Relaxed structures: amorphous SiO2/HfO2 with an oxide layer of 75% Ho and 25% Dy

Each slab has the added oxide between SiO2 below and HfO2 above. Learned potentials melted, quenched and relaxed it. DFT then relaxed only its middle, for up to 12 steps.

A slab (Dy2Hf24Ho6O108Si24), relaxed in r2SCAN:
164
Lattice="10.5 0 0 0 10.5 0 0 0 30" pbc="T T F"
O 4.485 0.013 5.186
O 4.401 7.62 5.248
O 4.502 2.638 5.732
O 2.312 8.982 5.826
Si 3.951 9.093 5.785
O 3.802 5.15 5.928
Si 5.057 1.201 6.183
O 6.688 1.162 6.348
Si 4.222 6.594 6.529
O 2.048 3.235 6.56
Si 3.596 3.694 6.576
O 0.42 6.954 6.963
Si 1.615 8.083 7.035
O 8.996 0.065 7.235
O 10.227 4.294 7.186
O 4.698 9.013 7.248
O 5.656 6.439 7.272
O 2.917 7.122 7.444
O 8.428 6.353 7.461
Si 7.608 0.792 7.664
O 4.47 0.941 7.7
Si 0.862 3.185 7.66
Si 9.959 5.845 7.702
O 0.477 1.61 7.843
O 0.916 9.347 7.836
Si 10.395 0.1 8.097
O 4.059 3.789 8.124
Si 6.963 6.134 8.164
Si 5.059 10.08 8.396
O 8.03 2.126 8.535
O 6.933 4.547 8.454
O 6.671 10.283 8.563
O 1.39 3.783 9.087
Si 7.065 3.194 9.327
O 10.336 5.857 9.311
O 5.661 2.431 9.513
O 6.959 7.08 9.522
Si 4.18 3.046 9.562
O 10.055 10.437 9.636
O 4.253 9.847 9.773
O 3.273 1.811 10.116
Si 0.624 4.707 10.146
O 4.025 4.228 10.655
Si 3.502 0.344 10.819
O 7.457 3.55 10.828
O 8.073 9.222 10.791
O 10.048 3.747 10.859
Si 7.323 7.776 10.979
Si 9.342 10.175 11.033
O 1.649 5.257 11.269
O 1.971 10.497 11.271
O 9.08 1.205 11.556
Si 3.153 4.852 11.852
O 6.057 8.146 11.934
Si 9.646 2.642 11.965
O 8.104 6.737 11.962
O 10.293 9.406 12.071
O 4.233 0.381 12.249
O 3.892 6.249 12.289
Si 6.961 3.304 12.402
O 2.029 8.132 12.364
Si 1.335 9.581 12.486
O 6.374 1.876 12.693
O 0.507 2.525 12.888
O 6.296 4.676 12.927
O 8.59 3.417 12.956
O 3.019 3.914 13.142
Si 3.122 7.356 13.246
Ho 9.401 5.674 13.369
Dy 2.883 1.714 13.495
Hf 6.141 6.661 13.472
Ho 5.921 10.156 13.538
O 4.296 8.252 13.841
O 1.55 10.3 13.924
O 8.393 9.98 14.083
O 2.426 6.512 14.421
O 10.205 7.356 14.439
Si 0.239 2.853 14.505
O 7.871 6.212 14.728
O 6.611 8.313 14.728
O 10.412 4.361 14.85
O 9.574 1.795 14.885
O 4.153 2.343 15.029
Si 8.399 0.733 15.109
O 5.152 6.026 15.115
O 6.949 1.33 15.249
O 1.545 2.279 15.235
Ho 3.559 4.476 15.398
Hf 8.585 8.221 15.358
O 4.82 10.241 15.538
Hf 1.11 6.972 15.989
Ho 0.752 0.206 16.142
Ho 4.637 8.095 16.131
Hf 5.298 1.501 16.381
O 8.92 0.048 16.495
O 1.922 5.255 16.574
Ho 6.863 5.524 16.66
O 10.409 8.645 16.703
O 5.576 3.654 16.78
O 2.566 7.969 17.013
O 10.154 6.219 17.183
O 7.867 7.713 17.171
O 8.366 3.999 17.509
O 2.92 3.25 17.61
Dy 0.386 4.153 17.596
O 0.223 1.786 17.657
O 4.865 6.064 17.666
O 2.118 10.439 17.767
O 4.45 1.239 18.196
O 6.881 0.646 18.275
Hf 8.864 0.975 18.364
O 4.677 8.72 18.419
Hf 4.561 3.978 18.491
Hf 9.5 7.636 18.468
Hf 2.401 1.655 18.761
Hf 2.548 8.821 18.911
O 6.919 5.923 18.995
Hf 7.98 4.288 19.351
O 9.303 9.914 19.364
O 9.634 5.541 19.508
O 0.76 8.169 19.527
Hf 5.515 10.305 19.484
Hf 5.17 6.931 19.582
O 8.924 2.471 19.733
O 6.137 3.357 19.72
O 1.212 3.617 19.661
O 3.801 5.346 19.793
O 3.691 2.668 20.177
O 3.467 10.485 20.181
O 1.119 0.979 20.253
O 6.291 8.6 20.359
O 8.898 7.722 20.561
O 3.31 7.849 20.685
Hf 10.497 2.532 21.032
Hf 2.616 4.311 21.076
Hf 9.971 9.492 21.317
Hf 10.089 6.129 21.412
O 5.932 6.298 21.44
O 6.148 0.483 21.519
Hf 5.303 2.653 21.509
O 1.603 5.854 21.664
Hf 2.506 0.763 21.899
O 9.696 4.188 21.945
O 9.655 1.02 22.042
Hf 7.369 7.806 21.98
O 1.754 2.691 22.071
O 7.176 2.894 22.237
O 4.388 4.315 22.173
O 1.221 9.818 22.203
O 0.134 7.729 22.45
Hf 2.226 7.887 22.454
O 8.311 9.485 22.598
O 4.223 1.505 22.723
O 8.432 6.228 22.686
Hf 5.262 10.07 23.136
Hf 7.944 1.144 23.157
Hf 5.03 6.028 23.196
O 3.343 9.619 23.154
O 5.828 8.098 23.306
Hf 8.069 4.271 23.371
O 3.276 6.759 23.698
O 6.415 5.029 24.17
O 6.502 0.451 24.327
O 8.667 2.615 24.276

A slab (Dy2Hf24Ho6O108Si24), relaxed in r2SCAN:
164
Lattice="10.5 0 0 0 10.5 0 0 0 29" pbc="T T F"
O 0.985 2.749 5.116
O 1.237 5.369 5.243
O 4.037 5.784 5.314
O 2.121 0.061 5.49
O 10.129 0.573 5.491
O 2.299 7.861 5.468
O 9.185 4.072 5.699
Si 1.067 1.28 5.825
Si 0.334 4.105 5.813
O 6.572 4.59 5.802
Si 2.515 6.272 5.791
O 8.583 8.67 5.795
O 7.373 2.01 5.878
O 6.233 7.219 5.862
Si 5.492 5.781 6.128
Si 7.741 3.559 6.33
O 6.373 9.893 6.335
Si 1.964 9.177 6.365
Si 9.562 9.841 6.403
Si 7.108 8.425 6.494
Si 7.122 0.737 6.893
O 0.416 9.106 6.915
O 8.574 0.166 7.42
O 1.441 1.63 7.394
O 0.587 4.054 7.414
O 2.531 6.176 7.408
O 5.068 5.57 7.688
O 2.905 9.26 7.691
O 7.752 3.458 7.985
O 3.155 3.699 7.958
O 6.284 1.317 8.15
Si 1.657 3.068 8.13
O 7.347 8.009 8.054
Si 3.575 5.255 8.243
Si 6.883 2.585 9.017
O 4.922 8.289 8.996
Si 3.526 9.09 9.181
Si 6.425 7.838 9.396
O 1.329 2.999 9.689
O 5.829 3.609 9.703
O 3.835 5.385 9.836
O 3.815 0.059 9.851
O 7.955 2.013 10.045
O 6.351 6.312 10.022
Si 5.372 5.053 10.318
O 2.604 8.268 10.256
O 7.067 8.839 10.467
O 10.352 1.328 11.027
Si 1.078 2.403 11.169
Si 8.777 1.568 11.335
Si 3.704 0.508 11.413
O 2.432 1.574 11.592
O 5.184 4.713 11.92
Si 2.609 8.277 11.912
O 7.917 0.331 11.988
Si 7.556 9.194 11.968
O 4.833 1.433 12.07
O 1.038 3.567 12.275
O 3.347 9.702 12.289
O 8.745 2.673 12.491
O 3.62 7.079 12.452
O 8.787 8.381 12.478
O 1.225 8.159 12.658
O 7.726 5.117 12.824
Dy 3.708 3.057 12.946
O 6.194 9.003 12.874
Si 6.249 4.827 13.223
Ho 9.755 4.628 13.373
Ho 7.525 1.743 14.005
O 5.886 3.404 13.965
O 5.635 6.126 14.048
Si 4.103 6.724 13.957
Ho 10.161 8.442 14.092
Si 5.71 9.119 14.398
O 3.19 5.566 14.621
O 9.503 6.461 14.569
O 4.253 8.288 14.647
O 8.671 10.413 14.616
O 5.729 0.185 14.85
O 3.444 2.477 14.979
O 8.741 3.461 15.009
O 0.706 4.042 15.293
O 6.782 8.408 15.415
O 0.043 1.536 15.719
Si 10.049 3.077 15.877
O 1.386 8.207 15.883
Hf 2.644 4.221 16.098
Ho 7.962 6.574 16.074
O 7.158 1.633 16.3
Hf 4.99 1.934 16.253
Hf 7.809 9.993 16.265
O 9.145 8.473 16.556
Hf 3.149 8.871 16.706
O 4.514 3.87 16.879
O 4.412 0.302 17.223
O 4.675 7.827 17.192
O 1.94 5.525 17.415
O 1.953 2.57 17.465
O 9.651 3.077 17.512
O 9.537 6.082 17.498
Hf 0.314 7.601 17.531
Hf 0.489 1.07 17.581
O 1.916 10.273 17.591
O 8.992 0.412 17.882
O 6.579 6.159 17.952
Hf 7.85 2.169 18.215
O 5.801 2.242 18.269
O 2.263 7.858 18.335
O 6.789 9.566 18.291
Dy 5.586 4.468 18.889
Hf 5.676 7.739 18.87
O 10.368 9.056 19.013
Hf 5.363 0.403 19.193
O 7.693 3.804 19.294
Ho 9.546 4.953 19.298
Hf 2.333 5.867 19.332
Hf 2.272 2.742 19.41
O 3.557 4.2 19.502
O 4.281 9.284 19.513
Hf 8.566 9.578 19.62
O 0.761 1.271 19.708
O 0.946 4.149 19.662
Ho 2.064 9.583 19.669
O 7.472 0.99 19.88
O 4.223 6.638 19.851
O 0.523 6.69 19.867
O 7.585 7.841 19.944
O 3.792 1.426 19.951
O 2.254 0.155 21.529
O 5.763 0.159 21.527
O 9.264 0.158 21.523
O 2.252 5.407 21.531
O 5.761 5.412 21.527
O 9.258 5.411 21.534
O 2.256 2.679 21.729
O 5.759 2.683 21.72
O 9.257 2.686 21.721
O 2.267 7.932 21.726
O 5.766 7.935 21.718
O 9.269 7.933 21.726
Hf 0.505 1.565 22.012
Hf 4.009 1.568 22.015
Hf 7.511 1.567 22.008
Hf 0.515 6.816 22.02
Hf 4.015 6.819 22.013
Hf 7.515 6.818 22.014
Hf 2.257 4.151 23.115
Hf 5.76 4.152 23.109
Hf 9.258 4.151 23.114
Hf 2.267 9.401 23.115
Hf 5.768 9.401 23.11
Hf 9.268 9.404 23.11
O 0.51 0.19 23.484
O 4.012 0.192 23.483
O 7.52 0.192 23.478
O 0.503 2.999 23.541
O 4.011 3.003 23.54
O 7.507 3.002 23.537
O 0.509 5.44 23.491
O 4.008 5.442 23.481
O 7.506 5.444 23.486
O 0.52 8.248 23.547
O 4.022 8.251 23.541
O 7.515 8.251 23.539

A slab (Dy2Hf24Ho6O108Si24), relaxed in r2SCAN:
164
Lattice="10.5 0 0 0 10.5 0 0 0 29" pbc="T T F"
O 5.09 1.649 5.123
O 2.459 2.173 5.139
O 3.092 10.142 5.106
O 7.808 2.2 5.388
O 2.63 7.328 5.413
Si 3.602 1.123 5.609
O 6.095 4.151 5.65
O 10.441 2.784 5.703
Si 6.279 2.517 5.84
O 2.141 4.635 5.796
O 9.418 0.23 5.867
O 0.182 6.115 5.859
Si 1.507 3.139 6.035
Si 3.26 8.761 5.956
Si 9.194 1.832 6.165
Si 1.749 6.162 6.189
O 4.846 8.746 6.179
O 8.343 5.433 6.295
O 9.32 8.074 6.423
Si 6.777 5.261 6.64
O 6.265 6.781 6.595
O 7.219 9.412 6.718
Si 9.443 6.507 6.795
Si 8.832 9.543 6.819
Si 6.088 8.315 7.086
O 3.617 1.126 7.239
O 6.202 2.205 7.439
O 2.619 8.9 7.434
O 1.699 2.822 7.63
O 8.988 1.961 7.789
O 1.749 6.509 7.796
O 6.53 4.688 8.14
Si 3.077 2.262 8.266
O 9.324 9.931 8.318
O 4.138 3.494 8.366
O 9.465 6.393 8.426
Si 5.746 3.326 8.517
Si 2.61 7.685 8.508
O 5.972 8.357 8.718
O 3.969 6.852 8.822
Si 9.072 0.851 9.014
O 7.577 0.847 9.671
O 2.91 1.77 9.777
Si 5.055 7.546 9.79
O 1.918 8.12 9.868
Si 9.62 6.211 10.004
O 6.074 2.98 10.066
O 10.191 0.919 10.221
O 0.389 5.248 10.198
O 8.296 5.468 10.627
O 5.758 6.287 10.667
Si 6.852 1.764 10.763
O 9.615 7.602 10.824
O 4.479 8.57 10.874
O 2.993 5.373 11.064
Si 2.497 2.105 11.291
Si 1.452 4.934 11.381
O 1.437 3.292 11.505
Si 7.177 6.177 11.528
Si 0.359 0.342 11.614
O 1.921 0.676 11.779
O 5.816 0.997 11.776
O 8.025 2.26 11.777
Dy 2.238 7.685 11.89
O 7.446 7.726 11.988
O 0.239 9.285 11.978
Si 9.138 8.505 12.14
O 8.256 10.011 12.135
O 3.733 2.454 12.28
Ho 4.542 5.163 12.511
O 1.117 5.911 12.61
Si 8.538 1.012 12.729
O 6.784 5.267 12.804
Ho 5.57 8.869 12.754
O 10.142 1.141 12.866
O 4.152 7.149 13.049
Si 4.987 1.705 13.058
O 5.572 3.042 13.743
O 9.337 8.09 13.688
O 4.757 0.381 13.965
O 7.851 1.355 14.117
Ho 7.554 3.708 14.383
O 6.168 8.486 14.761
O 9.782 3.342 15.074
Ho 8.136 7.971 15.363
O 8.257 5.764 15.768
Dy 9.114 1.282 15.89
Ho 5.365 10.049 15.989
O 7.821 9.974 16.249
O 7.496 2.668 16.297
Hf 10.008 4.852 16.263
O 1.026 6.097 16.256
O 3.515 9.26 16.687
O 8.897 8.036 17.801
O 0.961 1.026 17.867
O 0.792 4.217 17.928
O 3.326 4.409 17.922
O 8.809 4.397 17.93
O 6.23 8.194 17.903
O 6.177 0.83 17.968
O 3.519 1.177 17.969
Hf 2.027 6.066 18
O 8.775 1.06 18.052
O 6.162 4.416 18.089
O 1.311 8.055 18.148
Hf 2.357 9.872 18.11
Ho 7.524 6.225 18.186
Hf 7.459 2.75 18.315
Hf 7.662 9.739 18.307
Hf 2.324 2.722 18.435
O 3.805 6.547 19.054
Hf 4.898 1.015 19.538
Hf 4.791 4.615 19.459
Hf 10.235 8.003 19.463
O 3.792 9.651 19.533
Hf 10.194 0.982 19.558
Hf 10.064 4.452 19.607
Hf 5.051 8.047 19.555
O 9.082 6.262 19.714
O 8.977 2.744 19.83
O 1.099 6.074 19.849
O 9.084 9.704 19.757
O 3.746 2.814 19.859
O 6.244 2.634 19.981
O 1.041 2.698 20.01
O 6.192 6.273 20.003
O 1.067 9.846 19.976
O 6.336 9.762 20.021
O 10.396 0.992 21.646
O 10.392 4.488 21.647
O 10.394 7.989 21.648
O 5.146 0.987 21.658
O 5.141 4.482 21.66
O 5.143 7.978 21.66
O 2.425 0.987 21.842
O 2.421 4.491 21.844
O 2.423 7.989 21.844
O 7.674 0.985 21.852
O 7.668 4.482 21.86
O 7.672 7.984 21.855
Hf 1.308 2.738 22.125
Hf 6.557 2.732 22.147
Hf 1.307 6.239 22.128
Hf 6.557 6.233 22.146
Hf 1.308 9.739 22.128
Hf 6.56 9.734 22.142
Hf 3.892 0.985 23.239
Hf 9.149 0.986 23.237
Hf 3.89 4.486 23.241
Hf 9.149 4.483 23.239
Hf 3.89 7.985 23.241
Hf 9.147 7.985 23.238
O 5.187 2.732 23.619
O 10.444 2.738 23.604
O 5.188 6.231 23.619
O 10.443 6.236 23.605
O 5.186 9.735 23.609
O 10.442 9.741 23.603
O 2.745 2.738 23.655
O 8.002 2.732 23.672
O 2.745 6.239 23.66
O 8.003 6.236 23.668
O 2.744 9.737 23.663
O 8.001 9.737 23.668

A slab (Dy2Hf24Ho6O108Si24), relaxed in r2SCAN:
164
Lattice="10.5 0 0 0 10.5 0 0 0 29" pbc="T T F"
O 4.387 8.602 5.178
O 2.157 7.042 5.318
O 7.006 9.18 5.343
O 1.742 9.541 5.396
O 4.971 0.527 5.588
O 9.665 8.575 5.606
Si 2.89 8.423 5.754
Si 5.517 9.542 5.895
O 5.868 2.868 6.033
O 10.315 5.756 5.998
O 10.125 0.453 6.126
O 2.182 4.626 6.058
O 7.888 6.806 6.102
O 8.047 4.34 6.202
Si 8.16 8.385 6.177
Si 0.329 9.527 6.216
O 3.144 2.26 6.341
Si 1.388 6 6.295
Si 4.702 1.822 6.5
O 0.4 2.81 6.516
Si 8.85 5.644 6.667
Si 1.938 3.24 6.821
Si 7.188 3.207 6.924
Si 9.874 1.693 7.098
O 8.286 2.009 7.08
O 3.113 8.473 7.371
O 5.635 9.435 7.508
O 1.496 6.551 7.827
O 8.072 8.752 7.771
O 0.643 9.047 7.754
O 4.987 1.571 8.092
O 8.966 5.626 8.29
Si 1.843 8.073 8.295
O 1.97 3.516 8.405
O 6.578 3.609 8.394
O 10.328 1.296 8.582
Si 6.776 9.222 8.635
Si 5.439 2.734 9.137
O 7.14 0.07 9.427
O 4.168 3.562 9.604
O 6.323 8.063 9.677
O 2.277 1.439 9.791
Si 2.626 3.076 9.816
Si 8.906 5.258 9.841
Si 0.708 1.009 9.916
O 2.201 8.09 9.868
O 8.678 3.656 10.031
O 6.026 2.154 10.512
O 7.651 5.983 10.608
O 0.403 10.127 10.601
O 10.211 5.68 10.711
Si 6.793 0.78 10.827
O 0.121 2.146 10.996
Si 7.102 7.514 10.99
Si 9.137 2.707 11.244
O 2.141 3.664 11.19
O 8.238 1.326 11.475
Si 2.215 7.912 11.467
O 8.177 8.604 11.473
O 3.013 6.565 11.916
O 5.975 10.438 11.877
O 0.677 7.66 12.084
Si 10.423 6.172 12.262
O 6.23 7.164 12.319
O 2.71 9.245 12.25
Dy 9.878 9.601 12.406
O 9.163 3.497 12.643
Ho 1.265 2.857 12.985
O 1.029 5.233 13.046
Ho 7.296 5.206 12.986
O 9.12 6.354 13.121
O 2.913 1.26 13.23
Si 2.655 5.633 13.236
O 6.537 3.234 13.391
Ho 6.49 9.154 13.433
O 3.33 4.2 13.529
O 10.399 1.146 13.591
Si 2.861 10.188 13.575
Dy 8.144 1.738 13.934
O 8.372 9.991 13.927
Ho 4.654 2.54 13.953
O 4.208 9.716 14.392
O 6.217 0.755 14.518
O 2.754 6.593 14.507
O 1.72 9.736 14.699
O 6.582 5.7 14.93
O 1.451 2.542 15.625
Ho 0.247 0.721 15.66
Ho 3.136 8.186 15.69
O 5.517 8.076 15.782
Si 6.725 6.93 15.877
O 8.151 7.711 15.853
O 8.897 2.014 15.998
O 4.516 2.025 16.12
Hf 5.47 0.27 16.19
O 10.059 9.543 17.395
O 3.982 9.78 17.393
O 6.562 1.421 17.503
Hf 1.626 3.135 17.473
O 6.602 6.642 17.522
O 10.261 4.179 17.6
O 3.386 4.297 17.621
O 3.475 7.117 17.603
O 6.846 3.923 17.726
Hf 8.557 8.29 17.708
O 6.797 9.41 17.673
Hf 8.629 2.837 17.753
O 0.313 1.599 17.967
Hf 4.944 2.836 18.031
Hf 5.134 8.02 18.122
O 2.975 1.839 18.322
O 8.806 6.652 18.832
Hf 10.275 0.097 19.143
Hf 3.205 5.663 19.129
O 1.425 6.611 19.122
Hf 3.431 0.162 19.208
Hf 6.849 0.299 19.232
O 8.561 1.406 19.2
Hf 6.834 5.338 19.179
Hf 10.399 5.403 19.244
O 5.126 1.403 19.506
O 5.113 6.624 19.544
O 1.585 4.101 19.627
O 5.128 4.135 19.649
O 8.562 9.376 19.623
O 1.61 9.818 19.597
O 8.558 4.176 19.681
O 5.098 9.362 19.698
O 3.344 0.068 21.318
O 6.838 0.071 21.32
O 10.345 0.073 21.317
O 3.337 5.322 21.323
O 6.839 5.319 21.322
O 10.336 5.322 21.321
O 3.34 2.794 21.509
O 6.835 2.794 21.513
O 10.337 2.796 21.515
O 3.338 8.043 21.519
O 6.842 8.041 21.51
O 10.334 8.045 21.516
Hf 1.588 3.912 21.801
Hf 5.087 3.913 21.803
Hf 8.586 3.911 21.804
Hf 1.587 9.159 21.801
Hf 5.09 9.159 21.802
Hf 8.587 9.161 21.801
Hf 3.34 1.324 22.9
Hf 6.837 1.326 22.904
Hf 10.339 1.324 22.902
Hf 3.335 6.573 22.908
Hf 6.838 6.575 22.905
Hf 10.333 6.574 22.907
O 1.592 0.028 23.272
O 5.091 0.031 23.275
O 8.591 0.034 23.269
O 1.592 2.47 23.325
O 5.085 2.474 23.331
O 8.585 2.474 23.331
O 1.585 5.278 23.277
O 5.084 5.281 23.278
O 8.585 5.281 23.277
O 1.581 7.72 23.331
O 5.09 7.722 23.329
O 8.584 7.726 23.336

A slab (Dy2Hf24Ho6O108Si24), relaxed in r2SCAN:
164
Lattice="10.5 0 0 0 10.5 0 0 0 29" pbc="T T F"
O 2.104 0.169 5.226
O 1.002 2.716 5.164
O 2.278 7.878 5.185
O 9.487 4.816 5.281
O 1.642 5.239 5.292
O 3.65 2.209 5.429
O 10.461 9.365 5.488
Si 0.465 4.179 5.706
Si 2.14 1.703 5.778
Si 1.547 9.244 5.767
O 7.857 9.764 5.834
O 6.905 5.936 5.929
O 4.192 6.049 5.871
Si 2.596 6.413 5.89
O 9.032 7.354 5.872
O 5.622 3.816 6.028
Si 8.516 5.862 6.142
O 6.033 1.217 6.2
Si 9.152 8.893 6.3
Si 4.952 2.414 6.376
Si 5.515 5.344 6.543
Si 6.982 0.121 6.903
O 0.287 3.91 7.296
O 2.01 1.713 7.414
O 2.138 6.531 7.445
O 1.738 9.137 7.371
O 8.753 5.523 7.706
O 6.092 9.52 7.733
O 8.085 0.843 7.886
O 4.447 2.524 7.927
O 9.304 9.105 7.935
O 5.449 5.414 8.179
O 3.814 0.083 8.294
Si 2.284 7.912 8.268
Si 9.769 4.477 8.396
Si 3.244 1.565 8.457
O 3.886 8.082 8.516
Si 4.805 9.402 8.704
Si 9.17 10.484 8.733
O 0.153 0.555 8.991
O 9.121 3.383 9.377
O 0.055 5.448 9.5
O 1.459 7.678 9.6
Si 5.802 5.5 9.774
O 2.385 1.526 9.922
O 6.958 4.452 10.126
O 5.317 9.46 10.22
O 8.503 10.301 10.19
O 6.245 6.976 10.347
Si 0.985 0.757 10.383
Si 0.921 6.403 10.438
O 4.505 5.007 10.613
Si 8.259 3.752 10.744
O 3.85 7.483 11.101
O 2.064 5.543 11.204
Si 5.36 8.126 11.166
O 1.183 9.864 11.22
O 10.326 1.496 11.339
Si 8.756 0.852 11.37
O 7.903 2.256 11.37
Si 3.591 5.96 11.555
O 0.248 7.251 11.691
O 8.923 4.522 11.989
Si 0.957 8.691 12.366
O 8.438 0.17 12.744
O 5.665 8.572 12.651
O 3.999 5.912 13.103
O 2.309 8.469 13.167
O 10.279 8.812 13.459
O 4.122 1.149 13.61
Dy 9.228 2.625 13.602
Dy 9.532 6.348 13.581
Ho 4.089 9.544 13.82
O 4.643 3.755 14.217
O 0.024 0.988 14.379
O 9.904 4.378 14.503
Si 4.46 5.345 14.545
Hf 9.011 9.995 14.562
Si 3.918 2.344 14.651
O 8.184 7.762 14.653
O 8.027 1.418 14.941
O 0.688 6.522 15.015
O 2.314 2.515 15.071
O 5.661 6.197 15.271
O 3.231 5.49 15.583
O 5.414 9.365 15.626
O 2.51 9.731 15.649
Ho 1.255 4.417 15.706
O 4.653 1.982 16.046
Hf 1.266 8.086 15.983
Hf 1.089 0.95 16.076
Hf 6.754 7.835 16.053
O 10.42 9.597 16.093
Ho 6.493 0.85 16.244
O 7.922 9.649 16.434
O 0.123 2.746 16.7
O 2.59 7.601 17.423
Ho 3.818 9.49 17.518
O 2.45 0.903 17.672
O 2.344 4.203 17.724
Ho 4.005 5.898 17.656
O 7.869 7.495 17.824
O 5.318 7.75 17.802
O 0.192 7.751 17.798
O 5.344 4.183 17.93
Hf 9.317 9.187 18.022
O 5.226 0.556 18.095
O 10.393 0.565 18.058
O 7.705 1.456 18.147
Ho 3.988 2.457 18.131
Hf 9.413 2.489 18.242
O 8.367 4.106 18.716
Hf 6.581 4.178 19.448
Hf 1.485 7.645 19.435
Hf 6.577 7.811 19.401
O 2.581 9.424 19.401
O 7.883 9.498 19.442
Hf 1.467 0.646 19.487
Hf 6.539 0.533 19.563
Hf 1.695 4.367 19.628
O 2.869 6.012 19.595
O 2.59 2.429 19.812
O 0.035 2.501 19.898
O 5.822 5.975 19.925
O 0.097 9.307 19.946
O 5.628 2.423 19.97
O 0.325 5.869 19.968
O 5.407 9.358 20.024
O 1.387 0.668 21.639
O 6.633 0.664 21.627
O 1.39 4.166 21.646
O 6.636 4.171 21.63
O 1.387 7.661 21.639
O 6.635 7.663 21.634
O 4.107 0.657 21.827
O 9.362 0.667 21.829
O 4.112 4.16 21.836
O 9.363 4.163 21.833
O 4.11 7.657 21.833
O 9.361 7.665 21.827
Hf 5.223 2.409 22.111
Hf 10.48 2.415 22.127
Hf 5.229 5.91 22.121
Hf 10.481 5.914 22.124
Hf 5.224 9.41 22.116
Hf 10.478 9.414 22.119
Hf 2.642 0.656 23.224
Hf 7.89 0.664 23.213
Hf 2.646 4.157 23.229
Hf 7.89 4.163 23.216
Hf 2.642 7.656 23.224
Hf 7.893 7.664 23.216
O 1.351 2.409 23.602
O 3.794 2.404 23.646
O 6.598 2.416 23.578
O 9.038 2.413 23.648
O 1.35 5.916 23.601
O 6.6 5.915 23.595
O 9.04 5.916 23.642
O 1.351 9.413 23.59
O 3.793 9.406 23.649
O 6.598 9.42 23.585
O 9.04 9.414 23.642
O 3.794 5.906 23.651

A slab (Dy2Hf24Ho6O108Si24), relaxed in r2SCAN:
164
Lattice="10.5 0 0 0 10.5 0 0 0 29" pbc="T T F"
O 3.56 4.599 5.137
O 1.228 3.155 5.34
O 6.222 5.467 5.391
O 5.62 2.829 5.463
O 1.014 5.761 5.49
O 0.452 0.403 5.734
O 6.392 0.08 5.848
Si 5.069 4.354 5.783
Si 2.032 4.522 5.789
O 8.871 6.285 5.805
O 6.923 8.059 5.912
O 0.21 8.219 5.995
Si 7.275 6.494 6.146
Si 0.953 1.858 6.301
Si 10.4 6.647 6.291
Si 6.131 1.59 6.415
Si 7.186 9.444 6.727
Si 10.399 9.663 6.667
O 8.786 9.761 6.837
O 2.431 1.623 6.91
O 7.603 1.926 6.974
O 10.278 2.245 7.355
O 4.848 4.446 7.39
O 2.263 4.556 7.401
O 5.017 1.381 7.569
O 8.531 4.134 7.73
O 7.056 6.276 7.738
Si 8.781 2.547 7.862
O 0.083 6.417 7.901
Si 3.51 1.493 8.102
O 0.661 9.747 8.113
O 6.623 9.384 8.262
Si 3.548 4.322 8.359
Si 7.683 5.137 8.668
O 3.064 0.186 8.912
O 3.448 2.837 9.007
Si 1.556 10.225 9.374
O 8.737 2.291 9.474
Si 10.324 6.107 9.459
O 3.717 5.425 9.553
O 6.658 4.407 9.685
O 8.756 5.831 9.663
Si 6.705 9.762 9.778
O 6.886 0.848 9.927
O 0.761 4.823 9.855
O 0.83 1.035 9.966
O 8.029 9.035 10.376
O 5.385 9.208 10.533
O 0.191 7.178 10.594
O 1.559 9.223 10.641
Si 8.047 1.63 10.862
Si 3.985 5.595 11.146
Si 6.622 4.181 11.298
Si 1.14 4.496 11.387
Si 0.622 1.466 11.484
O 1.339 2.934 11.588
O 9.511 1.707 11.723
O 7.043 2.654 11.7
O 5.074 4.521 11.68
O 4.476 7.045 11.684
Si 0.602 8.322 11.653
O 2.522 5.288 11.85
Si 5.297 8.453 11.954
Si 8.12 9.179 11.989
O 7.636 5.124 12.131
O 7.635 0.201 12.339
O 9.717 9.014 12.257
O 10.441 4.846 12.389
O 6.859 8.191 12.498
O 1.184 0.761 12.812
O 1.501 7.91 12.919
Si 8.978 5.264 13.065
O 4.662 9.431 13.075
O 9.129 6.73 13.501
Dy 5.973 0.799 13.824
Ho 0.118 2.673 14.007
O 5.085 2.836 14.235
O 1.903 3.846 14.174
O 8.849 4.066 14.179
Ho 2.473 9.649 14.18
Ho 2.208 6.152 14.359
O 3.513 7.786 14.892
O 7.091 9.565 14.99
O 3.843 0.737 15.176
O 7.356 1.684 15.244
Hf 3.351 2.919 15.206
Ho 6.771 3.833 15.185
Dy 9.451 8.016 15.176
O 0.559 9.48 15.23
Ho 5.64 7.89 15.29
O 7.043 6.148 15.455
O 0.483 6.337 15.613
O 0.863 1.766 15.698
O 3.709 4.878 15.858
Hf 7.373 0.249 16.709
Hf 0.306 0.217 16.807
O 9.057 9.592 16.844
O 5.463 9.479 16.921
O 3.12 2.375 17.148
Hf 4.03 0.452 17.338
O 9.19 7.248 17.33
O 2.208 10.088 17.262
O 9.106 1.507 17.364
O 6.582 3.986 17.383
O 5.459 6.962 17.413
O 5.81 1.442 17.5
O 2.192 7.266 17.473
Ho 7.475 5.917 17.573
Hf 0.395 6.094 17.602
Hf 3.704 5.889 17.691
O 9.414 4.639 17.979
O 1.818 4.742 18.005
O 7.334 9.719 18.738
Hf 9.271 2.836 18.775
Hf 5.7 2.914 18.837
Hf 5.63 8.488 18.849
Hf 9.073 8.66 18.846
O 0.3 9.741 18.815
Hf 2.434 3.109 18.911
O 4.189 4.362 18.909
Hf 2.134 8.695 18.889
O 3.975 9.678 19.011
O 0.613 2.187 19.263
O 3.981 1.8 19.386
O 0.414 7.215 19.36
O 3.912 7.169 19.407
O 7.423 7.216 19.37
O 7.493 2.231 19.457
O 2.221 3.163 21.022
O 5.724 3.167 21.019
O 9.215 3.17 21.023
O 2.237 8.413 21.015
O 5.731 8.416 21.015
O 9.223 8.418 21.021
O 2.226 0.637 21.211
O 5.73 0.641 21.21
O 9.228 0.64 21.213
O 2.23 5.886 21.214
O 5.73 5.888 21.217
O 9.229 5.891 21.224
Hf 0.477 1.753 21.504
Hf 3.978 1.755 21.499
Hf 7.478 1.759 21.502
Hf 0.482 7.001 21.504
Hf 3.981 7.004 21.501
Hf 7.478 7.007 21.507
Hf 2.227 4.417 22.607
Hf 5.726 4.417 22.607
Hf 9.225 4.418 22.611
Hf 2.232 9.666 22.6
Hf 5.731 9.669 22.599
Hf 9.229 9.67 22.605
O 0.479 0.313 23.03
O 3.979 0.316 23.024
O 7.481 0.319 23.027
O 0.471 3.121 22.977
O 3.977 3.124 22.974
O 7.471 3.125 22.98
O 0.481 5.563 23.037
O 3.975 5.567 23.032
O 7.476 5.568 23.036
O 0.486 8.372 22.971
O 3.985 8.374 22.972
O 7.475 8.376 22.979
